Relaxed structures from a DFT study of the etch step (*N)2SiF2 + HCOOH(g) → (*N)SiF2(OCHO) + *NH (HCOOH breaking the Si-N back bond; once the site has reacted with 1 HF; the site also has a dative bond to *NH2) on β-Si3N4(0001) with 6.0 NH2 and 6.0 NH per nm²

They can include metastable forms, forms that only their symmetry keeps from distorting, and reference structures, such as a clean host or a free molecule. Many lattices were held, and may come from another functional. Learned potentials proposed many of the starting structures, and made any amorphous part.

A slab (1 C, 2 F, 46 H, 68 N, 2 O and 45 Si atoms), relaxed in r2SCAN+rVV10 with the first 60 atoms held:
164
Lattice="13.1581 0 0 -6.5791 11.3953 0 0 0 25" pbc="T T F"
H 10.907 0.976 6
H 6.859 1.361 6
H 1.971 1.461 6
H 4.328 4.775 6
H 0.28 5.159 6
H 8.55 5.26 6
H -2.251 8.573 6
H 6.859 8.958 6
H 1.971 9.058 6
H 4.546 1.866 6.36
H -0.657 2.727 6.36
H 9.269 3.005 6.359
H -2.033 5.664 6.36
H 5.922 6.525 6.36
H 2.689 6.803 6.359
H 4.546 9.463 6.36
H -0.657 10.323 6.36
H -3.89 10.602 6.359
N 8.772 0 7.197
Si 10.487 0.212 7.197
Si 7.731 1.379 7.197
Si 1.52 2.207 7.197
N -0.203 2.392 7.197
N 4.609 2.426 7.197
N 8.752 2.779 7.197
N 2.193 3.798 7.197
Si 3.908 4.011 7.197
Si 1.152 5.177 7.197
Si 8.099 6.006 7.197
N -1.97 6.225 7.197
N 6.376 6.191 7.197
N 2.173 6.577 7.197
N -4.386 7.597 7.197
Si -2.672 7.809 7.197
Si 7.731 8.975 7.197
Si 1.52 9.804 7.197
N -0.203 9.989 7.197
N 4.609 10.023 7.197
N -4.406 10.375 7.197
N 4.386 0 8.649
N 10.985 1.02 8.649
N 1.97 1.372 8.649
N 6.783 1.406 8.649
Si 5.059 1.591 8.649
Si -1.152 2.42 8.649
Si 9.251 3.586 8.649
N -2.193 3.799 8.649
N 4.406 4.818 8.649
N 0.203 5.205 8.649
N 8.549 5.171 8.649
Si -1.52 5.389 8.649
Si 5.427 6.218 8.649
Si 2.672 7.384 8.649
N 4.386 7.597 8.649
N -2.173 8.617 8.649
N 1.97 8.969 8.649
N 6.782 9.003 8.649
Si 5.059 9.188 8.649
Si -1.152 10.017 8.649
Si -3.908 11.183 8.649
N 8.781 0.007 10.124
Si 10.502 0.203 10.111
Si 7.742 1.393 10.1
Si 1.517 2.218 10.085
N -0.215 2.406 10.107
N 4.632 2.419 10.092
N 8.775 2.793 10.102
N 2.199 3.806 10.127
Si 3.922 3.997 10.106
Si 1.167 5.186 10.08
Si 8.082 6.003 10.1
N -1.964 6.212 10.094
N 6.353 6.175 10.101
N 2.173 6.596 10.101
N 8.768 7.588 10.112
Si -2.674 7.802 10.102
Si 7.735 8.974 10.101
Si 1.51 9.813 10.099
N -0.214 9.987 10.092
N 4.621 10.009 10.1
N -4.392 10.368 10.097
N 2.03 1.356 11.448
N 6.795 1.428 11.548
N 0.205 5.186 11.523
N 8.557 5.182 11.549
N 6.792 8.977 11.55
Si -3.891 11.183 11.548
N 11.004 1.007 11.578
Si 5.075 1.578 11.551
Si -1.145 2.415 11.569
Si 9.252 3.604 11.565
N 4.388 4.797 11.572
Si -1.514 5.402 11.556
Si 5.41 6.195 11.569
Si 2.654 7.415 11.564
N -2.18 8.603 11.552
N 1.957 8.985 11.551
Si 5.081 9.174 11.56
Si -1.157 9.991 11.558
N -2.174 11.382 11.648
N -2.173 3.8 11.703
N 4.374 7.587 11.667
H 2.274 2.002 12.198
H 0.38 1.393 12.893
N 4.55 2.432 12.935
N 8.734 2.733 12.94
Si 1.178 5.152 12.921
N 6.438 6.202 12.933
N -0.157 9.984 12.941
N 4.595 10.056 12.944
N -4.484 10.391 12.946
Si 10.452 0.201 13.031
Si 7.708 1.362 13.013
Si 3.901 4.011 13.049
Si 8.135 6.032 13.005
N -1.97 6.272 12.952
N 2.098 6.575 12.968
Si -2.669 7.841 13.044
Si 7.717 8.977 13.028
Si 1.534 9.803 13.02
N 8.75 0.002 13.126
N -0.141 2.264 13.053
N -4.378 7.623 13.126
N 2.2 3.836 13.225
H 4.153 1.8 13.625
H -2.436 5.667 13.632
H 2.879 6.476 13.624
H 6.082 6.844 13.641
H -0.514 10.635 13.64
H -0.876 2.029 13.743
H 9.425 2.806 13.68
H 4.228 9.423 13.655
H -4.364 10.935 13.793
H -0.797 4.612 14.283
N 6.728 1.285 14.427
N 0.209 4.698 14.385
N 4.373 4.922 14.429
N 8.728 5.225 14.417
N 2.131 9.023 14.434
N 10.862 1.019 14.491
F 2.075 1.599 14.46
Si 1.271 3.062 14.534
N -2.198 8.535 14.536
N 6.76 8.885 14.455
H 6.072 2.032 14.607
H 5.354 5.096 14.592
H -1.221 8.782 14.619
H 8.317 4.333 14.658
H 1.824 8.089 14.659
H 6.136 9.646 14.683
H -2.767 9.293 14.888
H 11.629 0.731 15.096
H 10.077 1.213 15.098
H 0.373 5.283 15.201
H 8.803 5.823 15.231
H 7.188 0.976 15.273
H 3.881 4.656 15.274
H 7.268 8.587 15.278
H 2.214 9.602 15.258
O 0.061 2.381 15.616
F 2.142 3.676 15.811
C 0.361 1.469 16.521
O 12.754 0.582 16.836
H 1.357 1.58 16.981

A slab (1 C, 2 F, 46 H, 68 N, 2 O and 45 Si atoms), relaxed in r2SCAN+rVV10 with the first 60 atoms held:
164
Lattice="13.1581 0 0 -6.5791 11.3953 0 0 0 25" pbc="T T F"
H 10.907 0.976 6
H 6.859 1.361 6
H 1.971 1.461 6
H 4.328 4.775 6
H 0.28 5.159 6
H 8.55 5.26 6
H -2.251 8.573 6
H 6.859 8.958 6
H 1.971 9.058 6
H 4.546 1.866 6.36
H -0.657 2.727 6.36
H 9.269 3.005 6.359
H -2.033 5.664 6.36
H 5.922 6.525 6.36
H 2.689 6.803 6.359
H 4.546 9.463 6.36
H -0.657 10.323 6.36
H -3.89 10.602 6.359
N 8.772 0 7.197
Si 10.487 0.212 7.197
Si 7.731 1.379 7.197
Si 1.52 2.207 7.197
N -0.203 2.392 7.197
N 4.609 2.426 7.197
N 8.752 2.779 7.197
N 2.193 3.798 7.197
Si 3.908 4.011 7.197
Si 1.152 5.177 7.197
Si 8.099 6.006 7.197
N -1.97 6.225 7.197
N 6.376 6.191 7.197
N 2.173 6.577 7.197
N -4.386 7.597 7.197
Si -2.672 7.809 7.197
Si 7.731 8.975 7.197
Si 1.52 9.804 7.197
N -0.203 9.989 7.197
N 4.609 10.023 7.197
N -4.406 10.375 7.197
N 4.386 0 8.649
N 10.985 1.02 8.649
N 1.97 1.372 8.649
N 6.783 1.406 8.649
Si 5.059 1.591 8.649
Si -1.152 2.42 8.649
Si 9.251 3.586 8.649
N -2.193 3.799 8.649
N 4.406 4.818 8.649
N 0.203 5.205 8.649
N 8.549 5.171 8.649
Si -1.52 5.389 8.649
Si 5.427 6.218 8.649
Si 2.672 7.384 8.649
N 4.386 7.597 8.649
N -2.173 8.617 8.649
N 1.97 8.969 8.649
N 6.782 9.003 8.649
Si 5.059 9.188 8.649
Si -1.152 10.017 8.649
Si -3.908 11.183 8.649
N 8.781 0.008 10.128
Si 10.503 0.203 10.112
Si 7.741 1.394 10.102
Si 1.517 2.218 10.086
N -0.214 2.408 10.105
N 4.632 2.419 10.093
N 8.774 2.793 10.102
N 2.199 3.806 10.129
Si 3.922 3.997 10.108
Si 1.167 5.187 10.079
Si 8.081 6.002 10.101
N -1.965 6.213 10.092
N 6.352 6.172 10.102
N 2.174 6.597 10.1
N 8.768 7.588 10.112
Si -2.674 7.802 10.101
Si 7.735 8.974 10.1
Si 1.51 9.813 10.099
N -0.213 9.987 10.092
N 4.621 10.009 10.099
N -4.391 10.368 10.097
N 2.024 1.355 11.452
N 0.204 5.191 11.521
N 6.792 8.976 11.548
Si -3.892 11.183 11.549
N 11.009 1.006 11.58
N 6.795 1.43 11.551
Si 5.074 1.578 11.553
Si -1.147 2.42 11.562
Si 9.249 3.604 11.566
N 4.384 4.793 11.577
N 8.555 5.183 11.551
Si -1.516 5.403 11.553
Si 5.409 6.19 11.572
Si 2.657 7.417 11.561
N -2.179 8.603 11.552
N 1.959 8.987 11.551
Si 5.081 9.17 11.557
Si -1.155 9.992 11.558
N -2.174 11.381 11.647
N -2.176 3.801 11.698
N 4.376 7.585 11.664
H 2.266 2 12.203
H 0.367 1.404 12.901
N 4.537 2.427 12.935
N 8.736 2.733 12.942
Si 1.179 5.157 12.918
N 6.436 6.197 12.936
N -0.153 9.989 12.939
N 4.59 10.05 12.938
N -4.483 10.391 12.948
Si 10.458 0.199 13.036
Si 7.71 1.363 13.017
N -0.148 2.281 13.049
Si 8.133 6.031 13.009
N -1.979 6.268 12.95
N 2.106 6.575 12.963
Si -2.67 7.841 13.044
Si 7.718 8.976 13.025
Si 1.538 9.806 13.022
N 8.756 0.005 13.139
Si 3.889 4.006 13.055
N -4.378 7.624 13.128
N 2.187 3.835 13.239
H 4.147 1.792 13.626
H -2.468 5.661 13.613
H 2.887 6.474 13.619
H 6.079 6.838 13.646
H 4.211 9.417 13.644
H -0.511 10.638 13.639
H -0.894 2.06 13.725
H 9.431 2.794 13.679
H -4.39 10.947 13.791
H -0.81 4.725 14.262
N 6.719 1.286 14.423
N 0.199 4.747 14.376
N 4.367 4.913 14.436
N 8.734 5.224 14.416
N 6.75 8.883 14.446
N 2.132 9.021 14.435
N 10.88 0.997 14.498
F 2.016 1.6 14.479
Si 1.238 3.061 14.543
N -2.191 8.534 14.533
H 6.063 2.036 14.594
H 5.349 5.079 14.601
H -1.212 8.775 14.609
H 6.098 9.628 14.644
H 8.341 4.326 14.659
H 1.825 8.086 14.651
H -2.751 9.302 14.879
H 11.747 0.876 15.008
H 10.155 1.193 15.173
H 0.391 5.35 15.174
H 8.833 5.811 15.235
H 7.177 0.993 15.275
H 3.872 4.651 15.282
H 7.25 8.603 15.28
H 2.195 9.599 15.262
O 0.018 2.353 15.604
F 2.082 3.694 15.824
C -0.528 2.887 16.679
H -0.005 3.781 17.066
O 11.642 2.436 17.211

A slab (1 C, 2 F, 46 H, 68 N, 2 O and 45 Si atoms), relaxed in r2SCAN+rVV10 with the first 60 atoms held:
164
Lattice="13.1581 0 0 -6.5791 11.3953 0 0 0 25" pbc="T T F"
H 10.907 0.976 6
H 6.859 1.361 6
H 1.971 1.461 6
H 4.328 4.775 6
H 0.28 5.159 6
H 8.55 5.26 6
H -2.251 8.573 6
H 6.859 8.958 6
H 1.971 9.058 6
H 4.546 1.866 6.36
H -0.657 2.727 6.36
H 9.268 3.005 6.359
H -2.033 5.664 6.36
H 5.922 6.525 6.36
H 2.69 6.803 6.359
H 4.546 9.463 6.36
H -0.657 10.323 6.36
H -3.89 10.602 6.359
N 8.772 0 7.197
Si 10.487 0.212 7.197
Si 7.731 1.378 7.197
Si 1.52 2.207 7.197
N -0.203 2.392 7.197
N 4.609 2.426 7.197
N 8.752 2.779 7.197
N 2.193 3.798 7.197
Si 3.908 4.011 7.197
Si 1.152 5.177 7.197
Si 8.099 6.006 7.197
N -1.97 6.225 7.197
N 6.376 6.19 7.197
N 2.173 6.577 7.197
N -4.386 7.597 7.197
Si -2.672 7.809 7.197
Si 7.731 8.975 7.197
Si 1.52 9.804 7.197
N -0.203 9.989 7.197
N 4.609 10.023 7.197
N -4.406 10.375 7.197
N 4.386 0 8.649
N 10.985 1.02 8.649
N 1.97 1.372 8.649
N 6.782 1.406 8.649
Si 5.059 1.591 8.649
Si -1.152 2.42 8.649
Si 9.251 3.586 8.649
N -2.193 3.798 8.649
N 4.406 4.818 8.649
N 0.203 5.205 8.649
N 8.549 5.171 8.649
Si -1.52 5.39 8.649
Si 5.427 6.218 8.649
Si 2.672 7.384 8.649
N 4.386 7.597 8.649
N -2.173 8.617 8.649
N 1.97 8.969 8.649
N 6.782 9.003 8.649
Si 5.059 9.188 8.649
Si -1.152 10.017 8.649
Si -3.908 11.183 8.649
Si 10.516 0.207 10.122
Si 7.739 1.388 10.102
Si 1.508 2.207 10.091
N -0.219 2.408 10.119
N 4.635 2.422 10.091
N 8.76 2.788 10.093
Si 3.911 3.997 10.113
Si 1.155 5.187 10.11
Si 8.071 5.998 10.106
N -1.961 6.223 10.078
N 6.343 6.158 10.107
N 2.175 6.589 10.089
N 8.767 7.583 10.128
Si -2.672 7.802 10.098
Si 7.74 8.974 10.099
Si 1.517 9.807 10.104
N -0.207 9.99 10.09
N 4.628 10.014 10.098
N -4.388 10.361 10.078
N 8.791 0.007 10.151
N 2.189 3.796 10.154
N 2.009 1.322 11.445
Si 5.077 1.581 11.546
Si 9.233 3.611 11.545
Si -1.52 5.412 11.535
Si 2.683 7.399 11.538
N -2.164 8.597 11.547
Si 5.093 9.163 11.544
Si -3.882 11.155 11.533
N 11.047 0.999 11.61
N 6.803 1.429 11.563
Si -1.167 2.452 11.568
N 10.946 3.824 11.599
N 4.35 4.782 11.598
N 0.205 5.217 11.568
N 8.507 5.169 11.561
Si 5.394 6.171 11.574
N 4.396 7.584 11.625
N 1.964 8.97 11.554
N 6.805 9.003 11.552
Si -1.149 9.992 11.555
N -2.165 11.383 11.641
H 2.411 1.966 12.117
N 4.473 2.431 12.9
N 8.774 2.712 12.926
N -2.072 6.263 12.896
N 2.226 6.499 12.904
N -0.141 9.998 12.935
N 4.566 10.007 12.927
N -4.355 10.272 12.896
Si 10.488 0.169 13.044
Si 7.733 1.357 13.021
Si 8.1 6.005 13.026
N 6.404 6.2 12.953
Si -2.709 7.845 13.016
Si 7.726 8.967 13.026
Si 1.549 9.79 13.026
Si 3.802 3.997 13.075
Si 1.121 5.222 13.051
N -0.39 2.693 13.193
N 8.754 7.589 13.188
N 2.2 11.391 13.192
N 2.064 3.784 13.366
H -0.678 3.644 13.46
H -2.437 5.632 13.607
H 2.959 6.477 13.613
H 6.069 6.886 13.633
H 4.182 9.366 13.622
H -0.508 10.642 13.634
H 4.202 1.806 13.652
H 9.432 2.844 13.687
H -3.756 10.414 13.703
H -1.041 2.131 13.791
F 0.97 0.908 14.072
Si 1.269 2.483 14.243
N 6.723 1.33 14.419
N 8.655 5.162 14.435
N 0.082 5.39 14.4
H -0.557 6.169 14.435
N -2.223 8.694 14.432
N 6.73 8.908 14.433
N 2.111 8.954 14.423
N 11.053 0.914 14.509
N 4.32 4.888 14.454
H 5.303 5.108 14.532
H 6.077 2.094 14.565
H 8.227 4.267 14.635
H 1.796 8.006 14.58
H -1.241 8.863 14.593
H 6.104 9.69 14.566
H 11.916 0.565 14.914
O 2.773 2.096 15.126
H 10.377 1.077 15.241
H 7.159 1.042 15.285
H 3.932 4.553 15.327
H 0.357 5.041 15.304
H 8.661 5.739 15.267
H -2.714 8.467 15.285
H 7.262 8.754 15.282
H 2.119 9.489 15.281
F 0.474 2.962 15.563
C 2.889 1.197 16.096
H 3.952 1.093 16.393
O 2.01 0.561 16.62

A slab (1 C, 2 F, 46 H, 68 N, 2 O and 45 Si atoms), relaxed in r2SCAN+rVV10 with the first 60 atoms held:
164
Lattice="13.1581 0 0 -6.5791 11.3953 0 0 0 25" pbc="T T F"
H 10.907 0.976 6
H 6.859 1.361 6
H 1.971 1.461 6
H 4.328 4.775 6
H 0.28 5.159 6
H 8.55 5.26 6
H -2.251 8.573 6
H 6.859 8.958 6
H 1.971 9.058 6
H 4.546 1.866 6.36
H -0.657 2.727 6.36
H 9.269 3.005 6.359
H -2.033 5.664 6.36
H 5.922 6.525 6.36
H 2.689 6.803 6.359
H 4.546 9.463 6.36
H -0.657 10.323 6.36
H -3.89 10.602 6.359
N 8.772 0 7.197
Si 10.487 0.212 7.197
Si 7.731 1.379 7.197
Si 1.52 2.207 7.197
N -0.203 2.392 7.197
N 4.609 2.426 7.197
N 8.752 2.779 7.197
N 2.193 3.798 7.197
Si 3.908 4.011 7.197
Si 1.152 5.177 7.197
Si 8.099 6.006 7.197
N -1.97 6.225 7.197
N 6.376 6.191 7.197
N 2.173 6.577 7.197
N -4.386 7.597 7.197
Si -2.672 7.809 7.197
Si 7.731 8.975 7.197
Si 1.52 9.804 7.197
N -0.203 9.989 7.197
N 4.609 10.023 7.197
N -4.406 10.375 7.197
N 4.386 0 8.649
N 10.985 1.02 8.649
N 1.97 1.372 8.649
N 6.783 1.406 8.649
Si 5.059 1.591 8.649
Si -1.152 2.42 8.649
Si 9.251 3.586 8.649
N -2.193 3.799 8.649
N 4.406 4.818 8.649
N 0.203 5.205 8.649
N 8.549 5.171 8.649
Si -1.52 5.389 8.649
Si 5.427 6.218 8.649
Si 2.672 7.384 8.649
N 4.386 7.597 8.649
N -2.173 8.617 8.649
N 1.97 8.969 8.649
N 6.782 9.003 8.649
Si 5.059 9.188 8.649
Si -1.152 10.017 8.649
Si -3.908 11.183 8.649
N 8.766 0.006 10.126
Si 10.486 0.202 10.1
Si 7.734 1.397 10.102
Si 1.501 2.21 10.094
N -0.222 2.401 10.096
N 4.628 2.421 10.091
N 8.763 2.794 10.097
Si 3.915 3.999 10.114
Si 1.161 5.188 10.118
Si 8.084 6 10.101
N -1.94 6.212 10.101
N 6.357 6.175 10.093
N 2.182 6.592 10.092
N 8.775 7.587 10.13
Si -2.661 7.793 10.101
Si 7.744 8.98 10.098
Si 1.507 9.81 10.098
N -0.216 9.987 10.092
N 4.618 10.016 10.091
N -4.381 10.368 10.087
N 2.195 3.798 10.173
N 1.984 1.324 11.459
Si 5.063 1.586 11.549
Si 2.685 7.418 11.536
N 1.961 8.983 11.548
Si -3.895 11.172 11.547
N 10.971 1.003 11.556
N 6.786 1.435 11.558
Si -1.167 2.401 11.552
Si 9.255 3.603 11.557
N 4.39 4.805 11.584
N 0.243 5.205 11.595
N 8.54 5.173 11.552
Si -1.486 5.382 11.565
Si 5.415 6.213 11.555
N 4.4 7.61 11.629
N -2.168 8.605 11.551
N 6.807 9.032 11.552
Si 5.089 9.196 11.551
Si -1.15 10 11.555
N -2.182 3.799 11.658
N -2.177 11.384 11.661
H 2.167 1.942 12.244
N 4.476 2.45 12.908
N 8.755 2.725 12.939
N -2.045 6.256 12.917
N 6.448 6.255 12.905
N 2.218 6.541 12.91
N -0.15 9.998 12.94
N 4.583 10.063 12.933
Si 10.467 0.221 13.027
Si 7.717 1.366 13.015
N -0.203 2.381 12.973
Si 8.134 6.025 13.005
Si -2.683 7.833 13.011
Si 7.722 8.975 13.025
Si 1.546 9.798 13.022
N -4.405 10.349 12.961
H 0.297 1.503 13.084
Si 3.94 4.066 13.089
Si 1.138 5.246 13.098
N 8.759 0.002 13.172
N -4.38 7.616 13.176
H 4.16 1.799 13.62
H 9.499 2.707 13.636
N 2.223 3.927 13.559
H -2.42 5.634 13.632
H 2.942 6.563 13.626
H 6.101 6.922 13.597
H 4.233 9.427 13.648
H -3.619 10.247 13.605
H -0.489 10.683 13.617
H -0.823 2.501 13.768
N 6.7 1.311 14.412
N 4.572 4.915 14.431
N 8.671 5.189 14.421
H -0.361 6.4 14.368
N -2.232 8.725 14.426
N 6.719 8.862 14.426
N 2.11 8.979 14.43
N 10.882 1.061 14.488
H 5.556 5.13 14.468
N 0.227 5.586 14.515
H -1.251 8.944 14.542
H 6.073 2.09 14.569
H 8.345 4.241 14.551
H 1.78 8.044 14.629
H 6.145 9.664 14.647
O 2.308 1.474 14.845
H 11.813 0.946 14.878
H -0.359 4.871 14.922
Si 1.86 3.073 14.958
H 10.208 0.884 15.223
H 7.166 1.046 15.27
H 4.154 4.779 15.338
H 8.596 5.723 15.277
H -2.624 8.348 15.281
H 7.235 8.584 15.253
H 2.135 9.543 15.269
C 1.714 0.395 15.393
F 0.403 3.101 15.573
H -4.128 10.997 15.573
O 0.549 0.312 15.669
F 2.743 3.548 16.202

A slab (1 C, 2 F, 46 H, 68 N, 2 O and 45 Si atoms), relaxed in r2SCAN+rVV10 with the first 60 atoms held:
164
Lattice="13.1581 0 0 -6.5791 11.3953 0 0 0 25" pbc="T T F"
H 10.907 0.976 6
H 6.859 1.361 6
H 1.971 1.461 6
H 4.328 4.775 6
H 0.28 5.159 6
H 8.55 5.26 6
H -2.251 8.573 6
H 6.859 8.958 6
H 1.971 9.058 6
H 4.546 1.866 6.36
H -0.657 2.727 6.36
H 9.269 3.005 6.359
H -2.033 5.664 6.36
H 5.922 6.525 6.36
H 2.689 6.803 6.359
H 4.546 9.463 6.36
H -0.657 10.323 6.36
H -3.89 10.602 6.359
N 8.772 0 7.197
Si 10.487 0.212 7.197
Si 7.731 1.379 7.197
Si 1.52 2.207 7.197
N -0.203 2.392 7.197
N 4.609 2.426 7.197
N 8.752 2.779 7.197
N 2.193 3.798 7.197
Si 3.908 4.011 7.197
Si 1.152 5.177 7.197
Si 8.099 6.006 7.197
N -1.97 6.225 7.197
N 6.376 6.191 7.197
N 2.173 6.577 7.197
N -4.386 7.597 7.197
Si -2.672 7.809 7.197
Si 7.731 8.975 7.197
Si 1.52 9.804 7.197
N -0.203 9.989 7.197
N 4.609 10.023 7.197
N -4.406 10.375 7.197
N 4.386 0 8.649
N 10.985 1.02 8.649
N 1.97 1.372 8.649
N 6.783 1.406 8.649
Si 5.059 1.591 8.649
Si -1.152 2.42 8.649
Si 9.251 3.586 8.649
N -2.193 3.799 8.649
N 4.406 4.818 8.649
N 0.203 5.205 8.649
N 8.549 5.171 8.649
Si -1.52 5.389 8.649
Si 5.427 6.218 8.649
Si 2.672 7.384 8.649
N 4.386 7.597 8.649
N -2.173 8.617 8.649
N 1.97 8.969 8.649
N 6.782 9.003 8.649
Si 5.059 9.188 8.649
Si -1.152 10.017 8.649
Si -3.908 11.183 8.649
N 8.769 0.001 10.125
Si 10.488 0.199 10.097
Si 7.739 1.393 10.099
Si 1.499 2.212 10.095
N -0.224 2.402 10.089
N 4.631 2.424 10.087
N 8.759 2.796 10.097
Si 3.915 4.001 10.116
Si 1.158 5.19 10.122
Si 8.084 6.003 10.101
N -1.938 6.214 10.102
N 6.357 6.18 10.094
N 2.179 6.592 10.094
N -4.383 7.59 10.131
Si -2.66 7.795 10.103
Si 7.744 8.984 10.101
Si 1.507 9.806 10.098
N -0.215 9.983 10.092
N 4.62 10.014 10.091
N -4.378 10.369 10.09
N 2.193 3.801 10.18
N 10.974 1.002 11.548
N 1.997 1.329 11.454
Si 5.075 1.581 11.536
Si -1.178 2.406 11.541
Si 2.685 7.413 11.539
Si -3.889 11.177 11.55
N 6.795 1.42 11.551
Si 9.246 3.607 11.558
N -2.191 3.804 11.647
N 4.393 4.81 11.585
N 0.239 5.211 11.61
N 8.536 5.182 11.556
Si -1.494 5.384 11.569
Si 5.416 6.218 11.554
N 4.399 7.614 11.631
N -2.161 8.6 11.557
N 1.958 8.977 11.551
N 6.809 9.04 11.56
Si 5.09 9.2 11.553
Si -1.147 9.997 11.557
N -2.171 11.383 11.656
H 2.151 1.945 12.247
N -0.196 2.423 12.92
N 4.523 2.457 12.886
N 8.749 2.729 12.94
N -2.049 6.246 12.938
N 6.443 6.266 12.911
N 2.238 6.514 12.914
N -0.146 10 12.94
N 4.573 10.065 12.932
Si 10.471 0.234 13.021
Si 7.717 1.365 13.014
Si 8.127 6.041 13.007
Si -2.679 7.837 13.021
Si 7.727 8.999 13.035
Si 1.549 9.803 13.018
N -4.407 10.376 12.972
Si 3.971 4.053 13.091
Si 1.155 5.208 13.095
N 8.765 0.003 13.179
H 0.302 1.577 13.162
N -4.38 7.631 13.18
H 4.246 1.832 13.633
H 9.505 2.68 13.624
N 2.261 3.913 13.588
H -2.524 5.617 13.59
H 2.994 6.516 13.596
H 6.098 6.935 13.601
H 4.194 9.43 13.634
H -3.647 10.301 13.649
H -0.494 10.676 13.621
H -0.607 2.871 13.725
N 6.699 1.307 14.416
N 8.675 5.202 14.413
H -0.686 5.893 14.361
N -2.221 8.732 14.431
N 6.722 8.905 14.437
N 2.114 8.967 14.419
N 10.862 1.105 14.463
H 8.384 4.241 14.534
N 4.604 4.869 14.454
H 5.58 5.114 14.51
N 0.141 5.318 14.479
H 6.104 2.108 14.587
H 1.786 8.022 14.564
H -1.231 8.896 14.563
H 6.089 9.68 14.585
H 11.818 1.255 14.753
Si 1.957 3.145 15.061
O 2.974 1.834 15.189
H 10.31 0.81 15.259
H 7.194 1.051 15.262
H 4.129 4.87 15.342
H 8.616 5.723 15.278
H -2.651 8.391 15.282
H 7.25 8.73 15.285
H 2.084 9.502 15.277
H 0.603 5.539 15.353
F 0.532 2.593 15.46
H 3.725 0.022 15.619
C 2.86 0.662 15.86
F 2.333 4.083 16.299
O 1.974 0.361 16.601
